Relaxed point defects in TaSi4N7 (P63mc)

Each is one defect in a periodic cell, named by the atoms that it adds and removes. Nearby atoms may have rearranged, and its site needn't be the most stable one. Unless it was free, the lattice is the bulk crystal's, which may come from another functional.

One interstitial He atom (HeN42Si24Ta6), relaxed in r2SCAN with the lattice free:
73
Lattice="0 0 9.4099 0 10.0014 0 -8.6614 5.0007 0" pbc="T T T"
N -2.905 4.988 0.034
N -5.792 9.989 0.034
N -0.018 9.989 0.034
Ta -5.791 6.654 1.176
Ta -0.018 6.657 1.176
Ta -2.906 11.655 1.176
Si -2.906 4.988 1.858
Si -5.792 9.989 1.858
Si -0.018 9.989 1.858
He -0.018 3.321 2.357
N -2.907 3.364 2.389
N -7.272 5.799 2.389
N -4.312 5.8 2.389
N -1.499 5.802 2.389
N -5.791 8.365 2.389
N -0.018 8.364 2.389
N -7.198 10.802 2.389
N -4.386 10.801 2.389
N -1.426 10.799 2.389
Si -2.906 3.249 4.101
Si -7.173 5.857 4.101
Si -4.411 5.857 4.101
Si -1.4 5.858 4.101
Si -5.792 8.25 4.101
Si -0.018 8.25 4.101
Si -7.298 10.859 4.101
Si -4.287 10.858 4.101
Si -1.525 10.858 4.101
N -1.497 2.467 4.674
N -5.792 5.028 4.673
N -2.905 4.988 4.739
N -0.018 5.029 4.674
N -7.201 7.468 4.674
N -4.383 7.468 4.673
N -1.427 7.469 4.673
N -5.793 9.989 4.739
N -2.906 10.028 4.673
N -0.018 9.989 4.739
N -7.271 12.47 4.673
N -4.315 12.469 4.673
Ta -0.018 3.321 5.882
Ta -2.905 8.322 5.881
Ta -5.793 13.323 5.881
Si -2.905 4.988 6.563
Si -5.792 9.989 6.563
Si -0.018 9.989 6.563
N -0.018 1.611 7.094
N -4.312 4.176 7.094
N -1.499 4.176 7.094
N -2.905 6.612 7.094
N -7.199 9.177 7.094
N -4.386 9.177 7.094
N -1.425 9.177 7.094
N -5.793 11.613 7.094
N -7.273 14.178 7.094
Si -0.018 1.726 8.805
Si -4.411 4.118 8.806
Si -1.399 4.119 8.805
Si -2.905 6.727 8.806
Si -7.298 9.119 8.805
Si -4.287 9.119 8.806
Si -1.524 9.12 8.806
Si -5.793 11.728 8.806
Si -7.174 14.12 8.806
N -1.428 2.507 9.377
N -5.792 4.948 9.378
N -0.018 4.949 9.377
N -7.27 7.508 9.377
N -4.314 7.508 9.378
N -1.496 7.509 9.378
N -2.906 9.949 9.378
N -7.202 12.509 9.378
N -4.384 12.509 9.378
